Relaxed structures from a DFT study of As on P's site at the In core of the 90° Shockley partial in InP (F-43m)

They can include metastable forms and reference structures, such as a clean host or a free molecule. Learned potentials proposed many of the starting structures, and made any amorphous part.

The defect in the perfect supercell (AsIn288P287, charge -2), relaxed in r2SCAN:
576
Lattice="21.7031 -20.4618 0 21.7031 20.4618 0 0 0 16.707" pbc="T T T"
P 21.703 -17.904 0
In 24.114 -17.052 0
P 16.879 -14.493 0
P 24.113 -14.494 0
In 19.291 -13.641 0
In 26.525 -13.642 0
P 12.056 -11.083 0
P 19.291 -11.084 0
P 26.524 -11.084 0
In 14.468 -10.231 0
In 21.702 -10.231 0
In 28.935 -10.232 0
P 14.468 -7.673 0
P 21.702 -7.674 0
P 28.935 -7.674 0
In 9.645 -6.821 0
In 16.879 -6.821 0
In 24.113 -6.821 0
In 31.348 -6.822 0.002
P 9.645 -4.263 0
P 16.879 -4.264 0
P 24.111 -4.263 0
P 31.33 -4.263 0.009
P 38.597 -4.265 0.011
In 4.823 -3.411 0
In 12.056 -3.411 0
In 19.29 -3.411 0
In 26.522 -3.41 0
In 33.73 -3.389 0.05
P 4.822 -0.853 0
P 12.056 -0.854 0
P 19.291 -0.854 0
P 26.524 -0.853 0
P 40.996 -0.852 0
P 33.753 -0.836 0.009
In 0 0 0.001
In 7.233 -0.001 0
In 14.468 -0.001 0
In 21.702 -0.001 0
In 28.935 0.001 0.001
In 36.171 0.001 0.002
P 7.233 2.556 0
P 14.468 2.556 0
P 21.702 2.557 0
P 28.936 2.559 0
P 36.17 2.559 0
In 9.645 3.408 0
In 16.88 3.408 0
In 24.113 3.41 0
In 31.347 3.413 0
In 38.582 3.411 0.001
P 9.644 5.965 0
P 16.88 5.965 0
P 24.114 5.968 0
P 31.347 5.97 0
In 12.056 6.816 0.001
In 19.291 6.819 0
In 26.525 6.821 0
In 33.759 6.821 0
P 12.056 9.374 0
P 19.291 9.377 0
P 26.525 9.379 0
In 14.471 10.216 0.006
In 21.702 10.23 0
In 28.936 10.232 0
P 14.474 12.771 0.01
P 21.703 12.788 0
P 28.937 12.789 0
In 16.881 13.638 0
In 24.114 13.641 0
P 24.115 16.199 0
In 19.302 17.051 0.006
In 20.496 -17.052 2.088
P 20.496 -14.494 2.089
P 27.731 -14.494 2.088
In 15.674 -13.64 2.089
In 22.908 -13.642 2.089
P 15.673 -11.083 2.089
P 22.907 -11.084 2.089
P 30.142 -11.084 2.088
In 10.851 -10.23 2.088
In 18.085 -10.231 2.088
In 25.318 -10.232 2.089
P 10.851 -7.673 2.088
P 18.085 -7.674 2.088
P 25.318 -7.674 2.089
P 32.553 -7.675 2.09
In 13.262 -6.821 2.088
In 20.496 -6.821 2.088
In 27.729 -6.822 2.089
In 34.964 -6.823 2.089
P 6.028 -4.263 2.088
P 13.262 -4.264 2.088
P 20.495 -4.264 2.088
P 27.72 -4.264 2.092
P 34.965 -4.264 2.105
In 8.44 -3.411 2.088
In 15.673 -3.411 2.088
In 22.906 -3.411 2.088
In 30.128 -3.41 2.095
In 37.376 -3.409 2.09
P 1.206 -0.853 2.089
P 8.439 -0.853 2.088
P 15.673 -0.854 2.088
P 22.907 -0.853 2.088
P 30.139 -0.851 2.091
P 37.376 -0.852 2.089
In 3.617 0 2.089
In 10.851 -0.001 2.089
In 18.085 -0.002 2.088
In 25.318 0 2.088
In 32.547 0.012 2.096
In 39.789 0 2.088
P 3.617 2.558 2.089
P 10.851 2.556 2.089
P 18.086 2.556 2.088
P 25.319 2.558 2.088
P 32.551 2.567 2.092
P 39.788 2.557 2.088
In 6.028 3.41 2.089
In 13.262 3.408 2.089
In 20.497 3.409 2.088
In 27.73 3.411 2.088
In 34.965 3.412 2.089
P 13.263 5.965 2.089
P 20.497 5.967 2.088
P 27.731 5.969 2.088
P 34.965 5.97 2.089
In 8.439 6.82 2.088
In 15.676 6.813 2.091
In 22.908 6.82 2.088
In 30.142 6.822 2.088
P 15.678 9.369 2.094
P 22.908 9.378 2.088
P 30.142 9.38 2.088
In 10.851 10.229 2.088
In 18.087 10.229 2.089
In 25.32 10.231 2.088
P 18.086 12.787 2.089
P 25.32 12.789 2.088
In 20.498 13.639 2.089
In 27.731 13.642 2.088
P 20.504 16.197 2.093
In 22.913 17.052 2.09
P 21.702 -17.905 4.177
In 24.114 -17.052 4.177
P 16.879 -14.494 4.177
P 24.114 -14.494 4.177
In 19.29 -13.642 4.177
In 26.525 -13.642 4.177
P 12.056 -11.083 4.177
P 19.29 -11.084 4.177
P 26.525 -11.084 4.177
In 14.468 -10.231 4.177
In 21.702 -10.232 4.177
In 28.937 -10.231 4.177
P 14.468 -7.673 4.177
P 21.701 -7.674 4.177
P 28.936 -7.673 4.177
In 9.645 -6.821 4.177
In 16.879 -6.821 4.177
In 24.112 -6.822 4.177
In 31.347 -6.82 4.178
P 9.646 -4.263 4.177
P 16.878 -4.264 4.176
P 24.108 -4.264 4.178
P 31.344 -4.262 4.178
P 38.584 -4.264 4.177
In 4.824 -3.41 4.178
In 12.057 -3.411 4.177
In 19.289 -3.412 4.176
In 26.517 -3.41 4.18
In 33.756 -3.409 4.186
P 4.823 -0.852 4.177
P 12.057 -0.853 4.177
P 19.29 -0.854 4.176
P 26.522 -0.852 4.178
P 33.757 -0.851 4.178
P 40.994 -0.853 4.177
In -0.001 -0.001 4.177
In 7.234 0 4.177
In 14.468 -0.002 4.177
In 21.701 -0.001 4.176
In 28.933 0.002 4.178
In 36.169 0 4.178
P 7.234 2.558 4.177
P 14.468 2.556 4.177
P 21.702 2.557 4.176
P 28.935 2.56 4.178
P 36.17 2.558 4.177
In 9.645 3.41 4.177
In 16.88 3.407 4.178
In 24.113 3.41 4.176
In 31.345 3.416 4.179
In 38.582 3.41 4.177
P 9.645 5.967 4.177
P 16.881 5.964 4.179
P 24.114 5.968 4.176
P 31.346 5.973 4.178
In 12.057 6.819 4.177
In 19.292 6.819 4.177
In 26.525 6.821 4.176
In 33.759 6.822 4.177
P 12.057 9.377 4.177
P 19.292 9.377 4.178
P 26.525 9.379 4.176
In 14.469 10.229 4.177
In 21.703 10.23 4.177
In 28.936 10.232 4.176
P 14.469 12.786 4.177
P 21.703 12.787 4.177
P 28.937 12.79 4.176
In 16.88 13.64 4.177
In 24.115 13.641 4.177
P 24.117 16.198 4.178
In 19.292 17.051 4.178
In 20.496 -17.052 6.265
P 20.496 -14.494 6.265
P 27.731 -14.494 6.265
In 15.673 -13.642 6.265
In 22.908 -13.642 6.265
P 15.673 -11.084 6.265
P 22.908 -11.084 6.265
P 30.142 -11.084 6.265
In 10.851 -10.23 6.265
In 18.085 -10.232 6.265
In 25.319 -10.232 6.265
P 10.851 -7.673 6.265
P 18.084 -7.674 6.265
P 25.318 -7.674 6.265
P 32.553 -7.673 6.265
In 13.262 -6.821 6.265
In 20.495 -6.822 6.265
In 27.729 -6.821 6.265
In 34.966 -6.823 6.265
P 6.03 -4.263 6.265
P 13.262 -4.263 6.265
P 20.493 -4.264 6.265
P 27.727 -4.263 6.265
P 34.967 -4.265 6.265
In 8.441 -3.41 6.265
In 15.673 -3.412 6.265
In 22.902 -3.41 6.265
In 30.138 -3.41 6.265
In 37.378 -3.411 6.265
P 1.205 -0.853 6.265
P 8.44 -0.853 6.265
P 15.674 -0.854 6.265
P 22.906 -0.853 6.265
P 30.14 -0.851 6.265
P 37.376 -0.853 6.265
In 3.617 0 6.265
In 10.851 0 6.265
In 18.085 -0.003 6.265
In 25.316 0.001 6.265
In 32.551 0.003 6.265
In 39.788 0 6.265
P 3.616 2.558 6.265
P 10.851 2.557 6.265
P 18.087 2.554 6.265
P 25.318 2.559 6.265
P 32.552 2.561 6.265
P 39.788 2.557 6.265
In 6.028 3.41 6.265
In 13.263 3.409 6.265
In 20.497 3.409 6.265
In 27.729 3.412 6.265
In 34.964 3.411 6.265
P 13.263 5.967 6.265
P 20.498 5.966 6.265
P 27.73 5.97 6.265
P 34.965 5.969 6.265
In 8.44 6.82 6.265
In 15.674 6.818 6.265
In 22.909 6.82 6.265
In 30.14 6.825 6.265
P 15.675 9.376 6.265
P 22.909 9.377 6.265
P 30.142 9.382 6.265
In 10.851 10.23 6.265
In 18.086 10.23 6.265
In 25.32 10.231 6.265
P 18.086 12.787 6.265
P 25.32 12.788 6.265
In 20.497 13.64 6.265
In 27.731 13.641 6.265
P 20.498 16.198 6.265
In 22.909 17.051 6.265
In 33.756 -3.409 8.345
P 21.702 -17.905 8.354
In 24.114 -17.052 8.354
P 16.879 -14.494 8.354
P 24.114 -14.494 8.354
In 19.29 -13.642 8.353
In 26.525 -13.642 8.353
P 12.056 -11.083 8.354
P 19.29 -11.084 8.353
P 26.525 -11.084 8.353
In 14.468 -10.231 8.354
In 21.702 -10.232 8.353
In 28.936 -10.231 8.354
P 14.468 -7.673 8.354
P 21.701 -7.674 8.353
P 28.936 -7.673 8.353
In 9.645 -6.821 8.354
In 16.879 -6.821 8.354
In 24.112 -6.822 8.353
In 31.347 -6.82 8.353
P 9.646 -4.263 8.354
P 16.878 -4.264 8.354
P 24.108 -4.264 8.352
P 31.344 -4.262 8.352
P 38.584 -4.264 8.354
In 4.824 -3.41 8.353
In 12.057 -3.411 8.354
In 19.289 -3.412 8.354
In 26.517 -3.41 8.351
P 4.823 -0.852 8.353
P 12.057 -0.853 8.353
P 19.29 -0.854 8.354
P 26.522 -0.852 8.353
P 33.757 -0.851 8.352
P 40.994 -0.853 8.353
In -0.001 -0.001 8.354
In 7.234 0 8.353
In 14.468 -0.002 8.354
In 21.701 -0.001 8.354
In 28.933 0.002 8.352
In 36.169 0 8.353
P 7.234 2.558 8.353
P 14.468 2.556 8.353
P 21.702 2.557 8.354
P 28.935 2.56 8.353
P 36.17 2.558 8.353
In 9.645 3.41 8.353
In 16.88 3.407 8.353
In 24.113 3.41 8.354
In 31.345 3.416 8.351
In 38.582 3.41 8.354
P 9.645 5.967 8.354
P 16.881 5.964 8.352
P 24.114 5.968 8.354
P 31.346 5.973 8.352
In 12.057 6.819 8.353
In 19.292 6.819 8.353
In 26.525 6.821 8.354
In 33.759 6.822 8.353
P 12.057 9.377 8.353
P 19.292 9.377 8.353
P 26.525 9.379 8.354
In 14.469 10.229 8.353
In 21.703 10.23 8.353
In 28.936 10.232 8.354
P 14.469 12.786 8.353
P 21.703 12.787 8.353
P 28.937 12.79 8.354
In 16.88 13.64 8.354
In 24.115 13.641 8.353
P 24.117 16.198 8.352
In 19.292 17.051 8.353
In 20.496 -17.052 10.442
P 20.496 -14.494 10.442
P 27.731 -14.494 10.442
In 15.674 -13.64 10.442
In 22.908 -13.642 10.442
P 15.673 -11.083 10.442
P 22.907 -11.084 10.442
P 30.142 -11.084 10.442
In 10.851 -10.231 10.442
In 18.085 -10.231 10.442
In 25.318 -10.232 10.442
P 10.851 -7.673 10.442
P 18.085 -7.674 10.442
P 25.318 -7.674 10.442
P 32.553 -7.675 10.441
In 13.262 -6.821 10.442
In 20.496 -6.821 10.442
In 27.729 -6.822 10.442
In 34.964 -6.823 10.441
P 6.028 -4.263 10.442
P 13.262 -4.264 10.442
P 20.495 -4.264 10.442
P 27.72 -4.264 10.438
P 34.965 -4.264 10.425
In 8.44 -3.411 10.442
In 15.673 -3.411 10.442
In 22.906 -3.411 10.442
In 30.128 -3.41 10.435
In 37.376 -3.409 10.441
P 1.206 -0.853 10.441
P 8.439 -0.853 10.442
P 15.673 -0.854 10.442
P 22.907 -0.853 10.442
P 30.139 -0.851 10.44
P 37.376 -0.852 10.441
In 3.617 0 10.442
In 10.851 -0.001 10.442
In 18.085 -0.002 10.442
In 25.318 0 10.442
In 32.547 0.012 10.434
In 39.789 0 10.442
P 3.617 2.558 10.442
P 10.851 2.556 10.442
P 18.086 2.556 10.442
P 25.319 2.558 10.442
P 32.551 2.567 10.438
P 39.788 2.557 10.442
In 6.028 3.41 10.442
In 13.262 3.408 10.441
In 20.496 3.409 10.442
In 27.73 3.411 10.442
In 34.965 3.412 10.442
P 13.263 5.965 10.441
P 20.497 5.967 10.442
P 27.731 5.969 10.442
P 34.965 5.97 10.442
In 8.439 6.82 10.442
In 15.676 6.813 10.44
In 22.908 6.82 10.442
In 30.142 6.822 10.442
P 15.678 9.369 10.437
P 22.908 9.378 10.442
P 30.142 9.38 10.442
In 10.851 10.229 10.442
In 18.087 10.229 10.441
In 25.32 10.231 10.442
P 18.086 12.787 10.441
P 25.32 12.789 10.442
In 20.498 13.639 10.441
In 27.731 13.642 10.442
P 20.504 16.197 10.437
In 22.913 17.052 10.44
P 21.703 -17.904 12.53
In 24.114 -17.052 12.53
P 16.879 -14.493 12.53
P 24.113 -14.494 12.53
In 19.291 -13.641 12.53
In 26.525 -13.642 12.53
P 12.056 -11.083 12.53
P 19.291 -11.084 12.53
P 26.524 -11.085 12.53
In 14.468 -10.231 12.53
In 21.702 -10.231 12.53
In 28.935 -10.232 12.53
P 14.468 -7.673 12.53
P 21.702 -7.674 12.53
P 28.935 -7.674 12.53
In 9.645 -6.821 12.53
In 16.879 -6.821 12.53
In 24.113 -6.821 12.53
In 31.348 -6.822 12.529
P 9.645 -4.263 12.53
P 16.879 -4.264 12.53
P 24.111 -4.263 12.53
P 31.33 -4.263 12.521
P 38.597 -4.265 12.52
In 4.823 -3.411 12.53
In 12.056 -3.411 12.53
In 19.29 -3.411 12.53
In 26.522 -3.41 12.531
In 33.73 -3.389 12.48
P 4.822 -0.853 12.53
P 12.056 -0.854 12.53
P 19.291 -0.854 12.53
P 26.524 -0.853 12.53
P 40.996 -0.852 12.53
P 33.753 -0.836 12.521
In 0 0 12.53
In 7.233 -0.001 12.53
In 14.468 -0.001 12.53
In 21.702 -0.001 12.53
In 28.935 0.001 12.529
In 36.171 0.001 12.528
P 7.233 2.556 12.53
P 14.468 2.556 12.53
P 21.702 2.557 12.53
P 28.936 2.558 12.53
P 36.17 2.559 12.53
In 9.645 3.408 12.53
In 16.88 3.408 12.53
In 24.113 3.41 12.53
In 31.347 3.413 12.531
In 38.582 3.411 12.53
P 9.644 5.965 12.53
P 16.88 5.965 12.53
P 24.114 5.968 12.53
P 31.347 5.97 12.53
In 12.056 6.816 12.53
In 19.291 6.819 12.53
In 26.525 6.821 12.53
In 33.759 6.821 12.53
P 12.056 9.374 12.53
P 19.291 9.377 12.53
P 26.525 9.379 12.53
In 14.471 10.216 12.524
In 21.702 10.23 12.53
In 28.936 10.232 12.53
P 14.474 12.771 12.52
P 21.703 12.788 12.53
P 28.936 12.789 12.53
In 16.881 13.638 12.531
In 24.114 13.641 12.53
P 24.115 16.199 12.53
In 19.302 17.051 12.524
In 20.5 -17.048 14.619
P 20.498 -14.491 14.619
P 27.728 -14.498 14.619
In 15.673 -13.641 14.619
In 22.909 -13.64 14.619
P 15.673 -11.084 14.619
P 22.908 -11.083 14.619
P 30.135 -11.092 14.619
In 10.851 -10.231 14.619
In 18.085 -10.231 14.619
In 25.319 -10.231 14.619
P 10.851 -7.673 14.619
P 18.085 -7.674 14.619
P 25.319 -7.673 14.619
P 32.542 -7.69 14.619
In 34.966 -6.885 14.619
In 13.262 -6.821 14.619
In 20.496 -6.822 14.619
In 27.73 -6.821 14.619
P 6.029 -4.263 14.619
P 13.262 -4.263 14.619
P 20.495 -4.264 14.619
P 27.729 -4.263 14.619
As 34.965 -4.264 14.618
In 8.44 -3.411 14.619
In 15.673 -3.411 14.619
In 22.906 -3.411 14.619
In 30.14 -3.408 14.618
In 37.434 -3.391 14.619
P 1.205 -0.853 14.619
P 8.439 -0.853 14.619
P 15.674 -0.854 14.619
P 22.907 -0.853 14.619
P 30.14 -0.851 14.619
P 37.385 -0.838 14.619
In 3.616 -0.001 14.619
In 10.851 -0.001 14.619
In 18.085 -0.002 14.619
In 25.319 0 14.619
In 32.551 0.001 14.619
In 39.795 0.01 14.619
P 3.615 2.556 14.619
P 10.851 2.556 14.619
P 18.086 2.556 14.619
P 25.319 2.558 14.619
P 32.553 2.56 14.619
P 39.791 2.565 14.619
In 6.027 3.407 14.619
In 13.262 3.408 14.619
In 20.497 3.409 14.619
In 27.73 3.411 14.619
In 34.965 3.411 14.619
P 13.262 5.965 14.619
P 20.497 5.967 14.619
P 27.731 5.969 14.619
P 34.965 5.968 14.619
In 8.436 6.814 14.619
In 15.675 6.816 14.619
In 22.908 6.82 14.619
In 30.142 6.822 14.619
P 15.674 9.373 14.619
P 22.908 9.378 14.619
P 30.142 9.38 14.619
In 10.842 10.217 14.619
In 18.085 10.228 14.619
In 25.319 10.231 14.619
P 18.086 12.787 14.619
P 25.32 12.789 14.619
In 20.497 13.641 14.619
In 27.731 13.641 14.619
P 20.499 16.199 14.619
In 22.91 17.051 14.619
